Relaxed crystal structures

MoO3 (R3c), relaxed in r2SCAN+U:
{"group": "R3c", "cell": {"a": 5.262, "c": 13.448}, "sites": [["Mo", "6a", 0, 0, 0.02], ["O", "18b", 0.5726, 0.0004, 0.2455]]}

Ba2ScMoO6 (I4/mmm), relaxed in r2SCAN+U:
{"group": "I4/mmm", "cell": {"a": 5.835, "c": 8.093}, "sites": [["Ba", "4d", 0, 0.5, 0.25], ["Sc", "2a", 0, 0, 0], ["Mo", "2b", 0, 0, 0.5], ["O", "4e", 0, 0, 0.264], ["O", "8h", 0.2548, 0.2548, 0]]}

Li4MoO5 (I4), relaxed in r2SCAN+U:
{"group": "I4", "cell": {"a": 6.466, "c": 4.237}, "sites": [["Mo", "2a", 0, 0, 0.05], ["O", "2a", 0, 0, 0.4773], ["O", "8c", 0.2738, 0.0882, -0.0178], ["Li", "8c", 0.1868, 0.4011, 0.0038]]}

MoO(PO4) (P4/n), relaxed in r2SCAN+U:
{"group": "P4/n", "origin": 2, "cell": {"a": 6.201, "c": 4.276}, "sites": [["Mo", "2c", 0.25, 0.25, 0.1949], ["P", "2b", 0.25, 0.75, 0.5], ["O", "2c", 0.25, 0.25, 0.8027], ["O", "8g", 0.3089, 0.5573, 0.2932]]}

MoSiO5 (P4/n), relaxed in r2SCAN+U:
{"group": "P4/n", "origin": 2, "cell": {"a": 6.282, "c": 4.331}, "sites": [["Mo", "2c", 0.25, 0.25, 0.1967], ["Si", "2b", 0.25, 0.75, 0.5], ["O", "2c", 0.25, 0.25, 0.8056], ["O", "8g", 0.2827, 0.5423, 0.2841]]}

GeMoO5 (P4/n), relaxed in r2SCAN+U:
{"group": "P4/n", "origin": 2, "cell": {"a": 6.366, "c": 4.299}, "sites": [["Mo", "2c", 0.25, 0.25, 0.1832], ["Ge", "2b", 0.25, 0.75, 0.5], ["O", "2c", 0.25, 0.25, 0.7881], ["O", "8g", 0.3119, 0.5346, 0.2684]]}

MoO(AsO4) (P4/n), relaxed in r2SCAN+U:
{"group": "P4/n", "origin": 2, "cell": {"a": 6.341, "c": 4.275}, "sites": [["Mo", "2c", 0.25, 0.25, 0.1799], ["As", "2b", 0.25, 0.75, 0.5], ["O", "2c", 0.25, 0.25, 0.7867], ["O", "8g", 0.3297, 0.5461, 0.2771]]}

MoO(AsO4) (Cc), relaxed in r2SCAN+U:
{"group": "Cc", "cell": {"a": 6.892, "b": 8.464, "c": 7.571, "beta": 116.64}, "sites": [["Mo", "4a", 0, 0.5181, 0.052], ["As", "4a", 0.0031, 0.1809, 0.2606], ["O", "4a", 0.0063, 0.5765, 0.2684], ["O", "4a", 0.193, 0.0579, 0.4159], ["O", "4a", 0.8006, 0.0705, 0.0942], ["O", "4a", 0.106, 0.2971, 0.142], ["O", "4a", 0.8943, 0.2919, 0.38]]}

MoO(AsO4) (Pnma), relaxed in r2SCAN+U:
{"group": "Pnma", "cell": {"a": 7.734, "b": 6.543, "c": 7.726}, "sites": [["Mo", "4c", 0.1731, 0.25, 0.2294], ["As", "4c", 0.8756, 0.25, 0.883], ["O", "4c", 0.7012, 0.25, 0.0124], ["O", "4c", 0.0622, 0.25, 0.9967], ["O", "8d", 0.1287, 0.5485, 0.252], ["O", "4c", 0.3878, 0.25, 0.1859]]}
